Relaxed structures from a DFT study of the Ti adatom on Si-terminated C54 TiSi2(111)

They can include metastable forms and reference structures, such as a clean host or a free molecule. Learned potentials proposed many of the starting structures, and made any amorphous part.

A slab (Si88Ti33), relaxed in r2SCAN with the first 48 atoms held:
121
Lattice="-1.1573 14.2064 0 -13.072 4.7355 0 0 0 24" pbc="T T F"
Si -10.628 3.899 6.5
Si -5.871 3.899 6.5
Si -1.113 3.899 6.5
Si -9.428 8.634 6.5
Si -4.671 8.634 6.5
Si -12.985 13.37 6.5
Si -8.228 13.37 6.5
Si -3.471 13.37 6.5
Si -1.18 1.396 6.779
Si -9.495 6.131 6.779
Si -4.737 6.131 6.779
Si -13.052 10.867 6.779
Si -8.295 10.867 6.779
Si -3.537 10.867 6.779
Si -11.852 15.602 6.779
Si -7.095 15.602 6.779
Si -8.316 3.313 7.708
Si -3.559 3.313 7.708
Si -11.873 8.048 7.708
Si -7.116 8.048 7.708
Si -2.359 8.048 7.708
Si -10.673 12.784 7.708
Si -5.916 12.784 7.708
Si -1.159 12.784 7.708
Ti -11.851 5.523 8.034
Ti -7.093 5.523 8.034
Ti -2.336 5.523 8.034
Ti -10.651 10.258 8.034
Ti -5.893 10.258 8.034
Ti -1.136 10.258 8.034
Ti -9.451 14.994 8.034
Ti -4.693 14.994 8.034
Ti -5.915 2.704 8.963
Ti -1.157 2.704 8.963
Ti -9.472 7.44 8.963
Ti -4.715 7.44 8.963
Ti -13.029 12.175 8.963
Ti -8.272 12.175 8.963
Ti -3.515 12.175 8.963
Ti -11.829 16.911 8.963
Si -9.449 4.914 9.289
Si -4.692 4.914 9.289
Si -13.007 9.65 9.289
Si -8.249 9.65 9.289
Si -3.492 9.65 9.289
Si -11.807 14.385 9.289
Si -7.049 14.385 9.289
Si -2.292 14.385 9.289
Si -3.525 2.151 10.165
Si -11.792 6.877 10.18
Si -7.069 6.871 10.195
Si -2.314 6.887 10.204
Si -10.627 11.601 10.194
Si -5.873 11.623 10.212
Si -1.124 11.615 10.19
Si -9.427 16.341 10.214
Si -2.4 4.433 10.401
Si -11.887 4.37 10.475
Si -7.12 4.365 10.486
Si -10.664 9.112 10.496
Si -5.925 9.094 10.466
Si -1.177 9.118 10.482
Si -4.718 13.825 10.456
Si -9.479 13.859 10.473
Si -1.055 1.448 11.397
Si -9.534 6.271 11.417
Si -13.092 10.988 11.43
Si -8.243 10.987 11.444
Si -3.573 10.996 11.423
Si -11.911 15.731 11.43
Si -4.751 6.217 11.466
Si -7.089 15.704 11.473
Ti -9.486 3.72 11.783
Ti -4.729 3.715 11.787
Ti -12.991 8.456 11.776
Ti -8.249 8.469 11.806
Ti -3.534 8.454 11.763
Ti -11.864 13.195 11.755
Ti -2.317 13.201 11.799
Ti -7.066 13.227 11.898
Si -2.263 3.147 12.445
Ti -4.653 15.172 12.589
Ti -2.377 5.639 12.721
Ti -11.865 5.663 12.684
Ti -7.204 5.698 12.652
Ti -5.88 10.35 12.656
Ti -10.711 10.411 12.718
Ti -1.233 10.422 12.696
Si -9.524 12.595 12.736
Ti -9.569 15.149 12.722
Si -7.187 3.16 12.862
Si -5.87 7.82 12.893
Si -1.148 7.865 12.916
Si -4.654 12.633 12.931
Si -13.018 17.343 12.892
Si -10.576 7.864 12.951
Si -11.96 14.477 13.94
Si -1.167 0.439 14.037
Si -9.504 5.009 13.968
Si -13.106 9.725 13.98
Si -3.503 9.679 14.029
Si -8.241 9.842 14.005
Ti -6.739 15.762 14.106
Si -3.559 3.44 14.341
Si -5.721 4.324 14.306
Si -3.648 7.34 14.349
Si -6.799 11.975 14.287
Si -12 12.078 14.306
Si -2.394 12.188 14.307
Si -12.808 7.355 14.357
Si -8.294 7.416 14.37
Si -10.866 16.822 14.378
Si -8.451 13.604 14.62
Si -5.962 6.611 15.04
Si -3.145 1.195 15.146
Si -10.576 6.73 15.149
Si -1.23 6.706 15.085
Si -4.615 11.434 15.13
Si -9.688 11.46 15.079
Si -13.133 16.185 15.069
Si -8.85 15.947 15.31

A slab (Si88Ti33), relaxed in r2SCAN with the first 48 atoms held:
121
Lattice="-1.1573 14.2064 0 -13.072 4.7355 0 0 0 24" pbc="T T F"
Si -10.628 3.899 6.5
Si -5.871 3.899 6.5
Si -1.113 3.899 6.5
Si -9.428 8.634 6.5
Si -4.671 8.634 6.5
Si -12.985 13.37 6.5
Si -8.228 13.37 6.5
Si -3.471 13.37 6.5
Si -1.18 1.396 6.779
Si -9.495 6.131 6.779
Si -4.737 6.131 6.779
Si -13.052 10.867 6.779
Si -8.295 10.867 6.779
Si -3.537 10.867 6.779
Si -11.852 15.602 6.779
Si -7.095 15.602 6.779
Si -8.316 3.313 7.708
Si -3.559 3.313 7.708
Si -11.873 8.048 7.708
Si -7.116 8.048 7.708
Si -2.359 8.048 7.708
Si -10.673 12.784 7.708
Si -5.916 12.784 7.708
Si -1.159 12.784 7.708
Ti -11.851 5.523 8.034
Ti -7.093 5.523 8.034
Ti -2.336 5.523 8.034
Ti -10.651 10.258 8.034
Ti -5.893 10.258 8.034
Ti -1.136 10.258 8.034
Ti -9.451 14.994 8.034
Ti -4.693 14.994 8.034
Ti -5.915 2.704 8.963
Ti -1.157 2.704 8.963
Ti -9.472 7.44 8.963
Ti -4.715 7.44 8.963
Ti -13.029 12.175 8.963
Ti -8.272 12.175 8.963
Ti -3.515 12.175 8.963
Ti -11.829 16.911 8.963
Si -9.449 4.914 9.289
Si -4.692 4.914 9.289
Si -13.007 9.65 9.289
Si -8.249 9.65 9.289
Si -3.492 9.65 9.289
Si -11.807 14.385 9.289
Si -7.049 14.385 9.289
Si -2.292 14.385 9.289
Si -3.505 2.128 10.2
Si -11.83 6.875 10.197
Si -7.072 6.865 10.198
Si -2.316 6.866 10.195
Si -10.633 11.609 10.184
Si -5.875 11.602 10.182
Si -1.108 11.594 10.193
Si -9.434 16.346 10.195
Si -11.89 4.37 10.483
Si -7.124 4.37 10.496
Si -2.371 4.359 10.492
Si -10.685 9.113 10.477
Si -5.926 9.109 10.476
Si -1.167 9.099 10.487
Si -9.476 13.846 10.481
Si -4.723 13.829 10.474
Si -9.523 6.246 11.433
Si -4.761 6.266 11.437
Si -13.083 10.992 11.434
Si -8.332 10.988 11.423
Si -3.562 10.979 11.423
Si -11.887 15.728 11.428
Si -1.207 1.512 11.455
Si -7.056 15.704 11.487
Ti -9.46 3.714 11.794
Ti -4.711 3.738 11.764
Ti -3.518 8.449 11.782
Ti -13.044 8.453 11.797
Ti -8.296 8.461 11.753
Ti -11.826 13.19 11.767
Ti -7.073 13.173 11.755
Ti -2.32 13.176 11.752
Ti -11.889 5.672 12.701
Ti -7.169 5.691 12.73
Ti -2.377 5.681 12.7
Ti -10.723 10.421 12.691
Ti -5.961 10.428 12.694
Ti -1.187 10.41 12.7
Ti -4.7 15.09 12.688
Ti -9.513 15.15 12.701
Si -5.91 7.914 12.839
Si -7.014 3.141 12.903
Si -2.384 3.115 12.943
Si -10.621 7.873 12.876
Si -1.099 7.875 12.912
Si -9.422 12.608 12.889
Si -4.667 12.587 12.883
Si -12.987 17.347 12.895
Si -4.726 5.222 13.87
Si -8.33 9.814 13.919
Si -3.586 9.77 13.943
Si -6.977 14.547 13.931
Si -9.424 4.99 14.029
Si -13.078 9.749 13.981
Si -2.246 14.44 13.958
Si -11.879 14.486 13.962
Si -13.134 7.319 14.347
Si -8.419 7.443 14.291
Si -11.917 12.1 14.328
Si -7.194 12.142 14.306
Si -2.429 12.073 14.328
Si -10.748 16.802 14.348
Si -3.533 7.376 14.357
Ti -4.754 2.736 14.521
Si -10.714 6.715 15.026
Si -8.394 16.086 15.008
Si -13.106 16.186 15.049
Si -2.351 1.883 15.055
Si -1.191 6.734 15.083
Si -6.083 6.928 15.061
Si -9.53 11.494 15.059
Si -4.794 11.466 15.053
Si -6.58 4.567 15.261

A slab (Si88Ti33), relaxed in r2SCAN with the first 48 atoms held:
121
Lattice="-1.1573 14.2064 0 -13.072 4.7355 0 0 0 24" pbc="T T F"
Si -10.628 3.899 6.5
Si -5.871 3.899 6.5
Si -1.113 3.899 6.5
Si -9.428 8.634 6.5
Si -4.671 8.634 6.5
Si -12.985 13.37 6.5
Si -8.228 13.37 6.5
Si -3.471 13.37 6.5
Si -1.18 1.396 6.779
Si -9.495 6.131 6.779
Si -4.737 6.131 6.779
Si -13.052 10.867 6.779
Si -8.295 10.867 6.779
Si -3.537 10.867 6.779
Si -11.852 15.602 6.779
Si -7.095 15.602 6.779
Si -8.316 3.313 7.708
Si -3.559 3.313 7.708
Si -11.873 8.048 7.708
Si -7.116 8.048 7.708
Si -2.359 8.048 7.708
Si -10.673 12.784 7.708
Si -5.916 12.784 7.708
Si -1.159 12.784 7.708
Ti -11.851 5.523 8.034
Ti -7.093 5.523 8.034
Ti -2.336 5.523 8.034
Ti -10.651 10.258 8.034
Ti -5.893 10.258 8.034
Ti -1.136 10.258 8.034
Ti -9.451 14.994 8.034
Ti -4.693 14.994 8.034
Ti -5.915 2.704 8.963
Ti -1.157 2.704 8.963
Ti -9.472 7.44 8.963
Ti -4.715 7.44 8.963
Ti -13.029 12.175 8.963
Ti -8.272 12.175 8.963
Ti -3.515 12.175 8.963
Ti -11.829 16.911 8.963
Si -9.449 4.914 9.289
Si -4.692 4.914 9.289
Si -13.007 9.65 9.289
Si -8.249 9.65 9.289
Si -3.492 9.65 9.289
Si -11.807 14.385 9.289
Si -7.049 14.385 9.289
Si -2.292 14.385 9.289
Si -3.542 2.17 10.226
Si -11.81 6.861 10.187
Si -7.053 6.878 10.202
Si -2.309 6.865 10.196
Si -10.623 11.6 10.178
Si -5.879 11.619 10.193
Si -1.121 11.596 10.178
Si -9.429 16.34 10.192
Si -11.889 4.359 10.471
Si -7.12 4.353 10.512
Si -2.363 4.373 10.482
Si -10.676 9.113 10.47
Si -5.914 9.111 10.492
Si -1.165 9.102 10.473
Si -9.476 13.836 10.469
Si -4.727 13.878 10.523
Si -1.124 1.452 11.401
Si -9.517 6.25 11.419
Si -4.717 6.266 11.426
Si -13.07 10.99 11.422
Si -8.318 10.989 11.428
Si -3.592 10.99 11.418
Si -11.908 15.716 11.415
Si -7.101 15.756 11.502
Ti -13.023 8.45 11.74
Ti -11.823 13.18 11.739
Ti -2.331 13.164 11.742
Ti -9.485 3.714 11.789
Ti -8.254 8.448 11.806
Ti -3.501 8.47 11.762
Ti -7.084 13.2 11.777
Ti -4.712 3.786 11.953
Ti -2.358 5.649 12.698
Ti -11.842 5.656 12.672
Ti -7.237 5.679 12.719
Ti -10.699 10.41 12.689
Ti -5.965 10.423 12.711
Ti -1.233 10.406 12.672
Ti -9.574 15.116 12.672
Si -2.187 3.094 12.769
Si -10.616 7.875 12.832
Ti -4.719 15.181 12.798
Si -7.138 3.109 12.937
Si -5.855 7.872 12.872
Si -1.094 7.869 12.9
Si -9.424 12.608 12.885
Si -4.673 12.623 12.895
Si -13.033 17.325 12.88
Si -13.026 9.755 13.907
Si -3.64 9.773 13.944
Si -11.973 14.45 13.906
Si -2.177 14.432 13.92
Si -4.954 5.787 14.027
Si -8.319 9.845 13.985
Si -7.078 14.576 13.977
Si -9.473 4.889 14.124
Si -13.043 7.317 14.312
Si -11.904 12.083 14.294
Si -2.458 12.083 14.314
Si -7.195 12.158 14.313
Si -10.888 16.723 14.285
Si -8.448 7.516 14.387
Si -3.33 7.465 14.351
Si -3.512 3.833 14.494
Si -10.751 6.718 14.977
Si -8.644 16 15.007
Si -13.172 16.127 15.039
Si -2.152 1.902 15.119
Ti -5.873 3.722 15.056
Si -1.111 6.692 15.113
Si -9.549 11.535 15.065
Si -4.799 11.505 15.072
Si -7.436 5.644 15.348

A slab (Si88Ti33), relaxed in r2SCAN with the first 48 atoms held:
121
Lattice="-1.1573 14.2064 0 -13.072 4.7355 0 0 0 24" pbc="T T F"
Si -10.628 3.899 6.5
Si -5.871 3.899 6.5
Si -1.113 3.899 6.5
Si -9.428 8.634 6.5
Si -4.671 8.634 6.5
Si -12.985 13.37 6.5
Si -8.228 13.37 6.5
Si -3.471 13.37 6.5
Si -1.18 1.396 6.779
Si -9.495 6.131 6.779
Si -4.737 6.131 6.779
Si -13.052 10.867 6.779
Si -8.295 10.867 6.779
Si -3.537 10.867 6.779
Si -11.852 15.602 6.779
Si -7.095 15.602 6.779
Si -8.316 3.313 7.708
Si -3.559 3.313 7.708
Si -11.873 8.048 7.708
Si -7.116 8.048 7.708
Si -2.359 8.048 7.708
Si -10.673 12.784 7.708
Si -5.916 12.784 7.708
Si -1.159 12.784 7.708
Ti -11.851 5.523 8.034
Ti -7.093 5.523 8.034
Ti -2.336 5.523 8.034
Ti -10.651 10.258 8.034
Ti -5.893 10.258 8.034
Ti -1.136 10.258 8.034
Ti -9.451 14.994 8.034
Ti -4.693 14.994 8.034
Ti -5.915 2.704 8.963
Ti -1.157 2.704 8.963
Ti -9.472 7.44 8.963
Ti -4.715 7.44 8.963
Ti -13.029 12.175 8.963
Ti -8.272 12.175 8.963
Ti -3.515 12.175 8.963
Ti -11.829 16.911 8.963
Si -9.449 4.914 9.289
Si -4.692 4.914 9.289
Si -13.007 9.65 9.289
Si -8.249 9.65 9.289
Si -3.492 9.65 9.289
Si -11.807 14.385 9.289
Si -7.049 14.385 9.289
Si -2.292 14.385 9.289
Si -3.515 2.126 10.196
Si -11.822 6.874 10.201
Si -7.073 6.853 10.193
Si -2.323 6.871 10.183
Si -10.612 11.618 10.187
Si -5.871 11.595 10.198
Si -1.103 11.613 10.19
Si -9.431 16.328 10.2
Si -11.875 4.375 10.494
Si -7.126 4.364 10.488
Si -2.37 4.367 10.477
Si -10.685 9.103 10.464
Si -5.941 9.096 10.458
Si -1.178 9.116 10.473
Si -9.471 13.826 10.514
Si -4.72 13.831 10.493
Si -1.194 1.52 11.437
Si -4.762 6.245 11.432
Si -9.511 6.268 11.447
Si -13.15 11.011 11.384
Si -3.555 11.005 11.419
Si -11.867 15.738 11.438
Si -7.118 15.708 11.437
Si -8.337 10.956 11.535
Ti -3.554 8.458 11.726
Ti -9.458 3.729 11.787
Ti -4.719 3.714 11.769
Ti -8.269 8.447 11.751
Ti -13.017 8.469 11.81
Ti -11.819 13.193 11.798
Ti -7.082 13.175 11.777
Ti -2.306 13.187 11.789
Ti -5.895 10.418 12.647
Ti -10.931 10.482 12.637
Ti -11.878 5.714 12.707
Ti -7.096 5.668 12.716
Ti -2.368 5.666 12.681
Ti -1.153 10.442 12.676
Ti -9.483 15.11 12.73
Ti -4.753 15.144 12.707
Si -7.056 3.111 12.901
Si -2.324 3.129 12.898
Si -5.907 7.928 12.907
Si -1.12 7.889 12.854
Si -10.558 7.976 12.947
Si -4.699 12.624 12.908
Si -12.953 17.385 12.921
Si -9.414 12.505 13.069
Si -3.412 9.757 13.857
Si -4.67 5.031 13.983
Si -9.481 5.072 13.967
Si -7.097 14.417 14.005
Si -2.398 14.459 13.975
Si -11.856 14.611 13.974
Si -8.297 7.38 14.202
Si -13.059 9.642 14.176
Ti -8.767 9.958 14.167
Si -4.83 2.638 14.345
Si -13.177 7.277 14.331
Si -3.563 7.35 14.262
Si -10.668 16.864 14.343
Si -7.203 12.037 14.358
Si -2.347 12.052 14.373
Si -12.134 12.335 14.411
Si -1.32 6.734 15.015
Si -4.762 11.323 15.042
Si -2.44 1.971 15.064
Si -10.746 6.717 15.077
Si -5.895 6.783 15.092
Si -6.464 9.512 15.107
Si -8.301 16.174 15.063
Si -13.07 16.285 15.081
Si -11.061 10.459 15.267

A slab (Si88Ti33), relaxed in r2SCAN with the first 48 atoms held:
121
Lattice="-1.1573 14.2064 0 -13.072 4.7355 0 0 0 24" pbc="T T F"
Si -10.628 3.899 6.5
Si -5.871 3.899 6.5
Si -1.113 3.899 6.5
Si -9.428 8.634 6.5
Si -4.671 8.634 6.5
Si -12.985 13.37 6.5
Si -8.228 13.37 6.5
Si -3.471 13.37 6.5
Si -1.18 1.396 6.779
Si -9.495 6.131 6.779
Si -4.737 6.131 6.779
Si -13.052 10.867 6.779
Si -8.295 10.867 6.779
Si -3.537 10.867 6.779
Si -11.852 15.602 6.779
Si -7.095 15.602 6.779
Si -8.316 3.313 7.708
Si -3.559 3.313 7.708
Si -11.873 8.048 7.708
Si -7.116 8.048 7.708
Si -2.359 8.048 7.708
Si -10.673 12.784 7.708
Si -5.916 12.784 7.708
Si -1.159 12.784 7.708
Ti -11.851 5.523 8.034
Ti -7.093 5.523 8.034
Ti -2.336 5.523 8.034
Ti -10.651 10.258 8.034
Ti -5.893 10.258 8.034
Ti -1.136 10.258 8.034
Ti -9.451 14.994 8.034
Ti -4.693 14.994 8.034
Ti -5.915 2.704 8.963
Ti -1.157 2.704 8.963
Ti -9.472 7.44 8.963
Ti -4.715 7.44 8.963
Ti -13.029 12.175 8.963
Ti -8.272 12.175 8.963
Ti -3.515 12.175 8.963
Ti -11.829 16.911 8.963
Si -9.449 4.914 9.289
Si -4.692 4.914 9.289
Si -13.007 9.65 9.289
Si -8.249 9.65 9.289
Si -3.492 9.65 9.289
Si -11.807 14.385 9.289
Si -7.049 14.385 9.289
Si -2.292 14.385 9.289
Si -3.533 2.14 10.196
Si -11.834 6.872 10.192
Si -7.07 6.867 10.207
Si -2.305 6.87 10.181
Si -10.617 11.604 10.18
Si -5.878 11.605 10.191
Si -1.12 11.597 10.18
Si -9.433 16.344 10.187
Si -11.895 4.364 10.465
Si -7.132 4.357 10.531
Si -2.386 4.352 10.462
Si -10.684 9.115 10.47
Si -5.918 9.1 10.496
Si -1.161 9.103 10.478
Si -9.474 13.842 10.47
Si -4.727 13.852 10.504
Si -1.226 1.51 11.43
Si -9.516 6.23 11.44
Si -13.041 11.007 11.409
Si -8.317 10.976 11.432
Si -3.577 10.982 11.428
Si -11.906 15.726 11.421
Si -4.732 6.239 11.479
Si -7.106 15.724 11.497
Ti -13.071 8.461 11.742
Ti -11.805 13.196 11.744
Ti -2.328 13.178 11.745
Ti -9.487 3.707 11.772
Ti -4.74 3.728 11.791
Ti -8.275 8.437 11.819
Ti -3.51 8.452 11.78
Ti -7.086 13.183 11.767
Ti -2.247 5.694 12.608
Ti -11.919 5.67 12.653
Ti -10.693 10.408 12.692
Ti -5.96 10.408 12.713
Ti -1.218 10.422 12.68
Ti -9.563 15.13 12.679
Ti -4.719 15.148 12.746
Ti -7.19 5.672 12.814
Si -10.675 7.863 12.801
Si -7.098 3.118 12.938
Si -2.353 3.163 12.93
Si -5.885 7.866 12.928
Si -1.056 7.908 12.902
Si -9.419 12.612 12.883
Si -4.675 12.609 12.886
Si -13.017 17.35 12.879
Si -13.006 9.731 13.945
Si -3.586 9.766 13.943
Si -11.95 14.482 13.915
Si -2.288 14.468 13.934
Si -9.559 4.924 14.02
Si -8.317 9.82 14.005
Si -7.067 14.565 13.954
Si -3.988 4.816 14.06
Si -13.194 7.314 14.326
Si -3.357 7.364 14.291
Si -11.892 12.103 14.3
Si -7.188 12.149 14.315
Si -2.451 12.099 14.31
Si -10.829 16.739 14.306
Si -8.598 7.499 14.443
Si -5.559 6.514 14.915
Si -10.876 6.686 14.94
Si -2.405 1.929 15.037
Si -8.557 16.058 15.015
Si -13.154 16.165 15.033
Ti -5.966 3.973 15.073
Si -1.097 6.705 15.079
Si -9.541 11.533 15.057
Si -4.787 11.479 15.056
Si -7.689 5.711 15.642

A slab (Si88Ti33), relaxed in r2SCAN with the first 48 atoms held:
121
Lattice="-1.1573 14.2064 0 -13.072 4.7355 0 0 0 24" pbc="T T F"
Si -10.628 3.899 6.5
Si -5.871 3.899 6.5
Si -1.113 3.899 6.5
Si -9.428 8.634 6.5
Si -4.671 8.634 6.5
Si -12.985 13.37 6.5
Si -8.228 13.37 6.5
Si -3.471 13.37 6.5
Si -1.18 1.396 6.779
Si -9.495 6.131 6.779
Si -4.737 6.131 6.779
Si -13.052 10.867 6.779
Si -8.295 10.867 6.779
Si -3.537 10.867 6.779
Si -11.852 15.602 6.779
Si -7.095 15.602 6.779
Si -8.316 3.313 7.708
Si -3.559 3.313 7.708
Si -11.873 8.048 7.708
Si -7.116 8.048 7.708
Si -2.359 8.048 7.708
Si -10.673 12.784 7.708
Si -5.916 12.784 7.708
Si -1.159 12.784 7.708
Ti -11.851 5.523 8.034
Ti -7.093 5.523 8.034
Ti -2.336 5.523 8.034
Ti -10.651 10.258 8.034
Ti -5.893 10.258 8.034
Ti -1.136 10.258 8.034
Ti -9.451 14.994 8.034
Ti -4.693 14.994 8.034
Ti -5.915 2.704 8.963
Ti -1.157 2.704 8.963
Ti -9.472 7.44 8.963
Ti -4.715 7.44 8.963
Ti -13.029 12.175 8.963
Ti -8.272 12.175 8.963
Ti -3.515 12.175 8.963
Ti -11.829 16.911 8.963
Si -9.449 4.914 9.289
Si -4.692 4.914 9.289
Si -13.007 9.65 9.289
Si -8.249 9.65 9.289
Si -3.492 9.65 9.289
Si -11.807 14.385 9.289
Si -7.049 14.385 9.289
Si -2.292 14.385 9.289
Si -3.52 2.128 10.197
Si -11.837 6.864 10.193
Si -7.071 6.874 10.208
Si -2.314 6.867 10.18
Si -10.629 11.617 10.191
Si -5.862 11.6 10.191
Si -1.108 11.612 10.195
Si -9.438 16.343 10.198
Si -10.683 9.124 10.446
Si -11.875 4.373 10.494
Si -7.12 4.353 10.471
Si -2.385 4.369 10.47
Si -5.934 9.071 10.472
Si -1.166 9.112 10.481
Si -9.477 13.846 10.492
Si -4.718 13.831 10.499
Si -1.224 1.513 11.438
Si -9.442 6.238 11.432
Si -4.763 6.26 11.441
Si -13.111 11.01 11.412
Si -3.561 11.01 11.431
Si -11.876 15.736 11.43
Si -7.124 15.717 11.428
Si -8.301 10.959 11.477
Ti -13.064 8.463 11.743
Ti -3.513 8.454 11.749
Ti -9.46 3.735 11.812
Ti -4.728 3.721 11.771
Ti -8.276 8.465 11.845
Ti -11.82 13.193 11.782
Ti -7.084 13.188 11.758
Ti -2.31 13.188 11.809
Ti -5.871 10.438 12.618
Ti -7.075 5.617 12.653
Ti -11.915 5.685 12.714
Ti -2.39 5.68 12.672
Si -10.712 7.856 12.697
Ti -10.787 10.406 12.666
Ti -1.162 10.428 12.69
Ti -9.508 15.141 12.719
Ti -4.754 15.155 12.711
Si -7.059 3.104 12.907
Si -2.334 3.148 12.897
Si -1.101 7.887 12.91
Si -9.452 12.573 12.886
Si -12.959 17.352 12.921
Si -5.894 7.952 12.97
Si -4.695 12.632 12.976
Si -13.105 9.743 13.95
Si -3.473 9.757 13.891
Si -4.664 5.011 14.001
Si -9.482 5.094 14.025
Si -7.108 14.42 14.004
Si -11.869 14.49 13.985
Si -2.385 14.473 13.992
Si -8.04 7.232 14.202
Si -7.25 12.035 14.167
Si -4.842 2.623 14.345
Si -13.201 7.353 14.308
Si -3.519 7.371 14.276
Si -11.946 12.098 14.346
Si -2.391 12.046 14.392
Si -10.718 16.867 14.367
Si -9.639 8.96 14.53
Ti -7.12 9.572 14.901
Si -10.867 6.778 15.042
Si -9.517 11.329 15.011
Si -2.437 1.99 15.061
Si -1.211 6.723 15.069
Si -5.824 6.804 15.145
Si -4.844 11.269 15.062
Si -13.077 16.197 15.069
Si -8.322 16.161 15.062

A slab (Si88Ti33), relaxed in r2SCAN with the first 48 atoms held:
121
Lattice="-1.1573 14.2064 0 -13.072 4.7355 0 0 0 24" pbc="T T F"
Si -10.628 3.899 6.5
Si -5.871 3.899 6.5
Si -1.113 3.899 6.5
Si -9.428 8.634 6.5
Si -4.671 8.634 6.5
Si -12.985 13.37 6.5
Si -8.228 13.37 6.5
Si -3.471 13.37 6.5
Si -1.18 1.396 6.779
Si -9.495 6.131 6.779
Si -4.737 6.131 6.779
Si -13.052 10.867 6.779
Si -8.295 10.867 6.779
Si -3.537 10.867 6.779
Si -11.852 15.602 6.779
Si -7.095 15.602 6.779
Si -8.316 3.313 7.708
Si -3.559 3.313 7.708
Si -11.873 8.048 7.708
Si -7.116 8.048 7.708
Si -2.359 8.048 7.708
Si -10.673 12.784 7.708
Si -5.916 12.784 7.708
Si -1.159 12.784 7.708
Ti -11.851 5.523 8.034
Ti -7.093 5.523 8.034
Ti -2.336 5.523 8.034
Ti -10.651 10.258 8.034
Ti -5.893 10.258 8.034
Ti -1.136 10.258 8.034
Ti -9.451 14.994 8.034
Ti -4.693 14.994 8.034
Ti -5.915 2.704 8.963
Ti -1.157 2.704 8.963
Ti -9.472 7.44 8.963
Ti -4.715 7.44 8.963
Ti -13.029 12.175 8.963
Ti -8.272 12.175 8.963
Ti -3.515 12.175 8.963
Ti -11.829 16.911 8.963
Si -9.449 4.914 9.289
Si -4.692 4.914 9.289
Si -13.007 9.65 9.289
Si -8.249 9.65 9.289
Si -3.492 9.65 9.289
Si -11.807 14.385 9.289
Si -7.049 14.385 9.289
Si -2.292 14.385 9.289
Si -3.516 2.118 10.202
Si -11.842 6.88 10.184
Si -7.079 6.902 10.201
Si -2.302 6.858 10.181
Si -10.621 11.625 10.199
Si -5.882 11.613 10.212
Si -1.102 11.609 10.173
Si -9.42 16.361 10.184
Si -10.687 9.132 10.444
Si -11.871 4.381 10.47
Si -7.115 4.391 10.506
Si -2.376 4.355 10.48
Si -5.922 9.124 10.489
Si -1.181 9.112 10.462
Si -4.732 13.836 10.486
Si -9.476 13.855 10.469
Si -1.217 1.522 11.434
Si -4.693 6.186 11.378
Si -3.487 10.946 11.408
Si -13.105 10.989 11.42
Si -11.91 15.746 11.4
Si -9.41 6.219 11.469
Si -8.269 10.97 11.46
Si -7.108 15.675 11.477
Ti -3.519 8.437 11.734
Ti -9.472 3.707 11.775
Ti -4.73 3.699 11.76
Ti -13.056 8.478 11.795
Ti -11.874 13.21 11.754
Ti -2.295 13.195 11.754
Ti -8.28 8.489 11.858
Ti -7.075 13.18 11.859
Si -10.724 7.819 12.64
Ti -9.576 15.201 12.633
Ti -11.899 5.656 12.68
Ti -2.377 5.663 12.686
Ti -10.8 10.409 12.696
Ti -1.161 10.421 12.685
Ti -4.73 15.127 12.718
Ti -7.094 5.667 12.759
Si -5.771 7.817 12.754
Si -1.137 7.874 12.843
Ti -5.879 10.376 12.762
Si -4.528 12.561 12.816
Si -9.597 12.682 12.775
Si -7.082 3.106 12.871
Si -2.349 3.13 12.927
Si -12.957 17.359 12.888
Si -3.401 9.71 13.941
Si -2.336 14.502 13.926
Si -11.851 14.591 13.949
Si -4.605 4.907 14.014
Si -9.343 5.09 13.981
Ti -8.364 11.01 14.123
Si -12.976 9.645 14.166
Si -4.892 2.594 14.328
Si -13.153 7.26 14.327
Si -3.591 7.33 14.33
Si -2.299 12.133 14.303
Si -12.067 12.268 14.306
Si -6.292 12.588 14.328
Si -7.182 8.705 14.398
Si -10.67 16.905 14.367
Si -9.551 8.693 14.473
Si -8.343 13.728 14.48
Si -10.796 6.682 14.988
Si -5.847 6.742 14.997
Si -1.24 6.726 14.996
Si -8.366 16.08 15.012
Si -2.427 1.954 15.071
Si -13.046 16.288 15.062
Si -4.408 11.455 15.214
Si -10.985 10.442 15.411
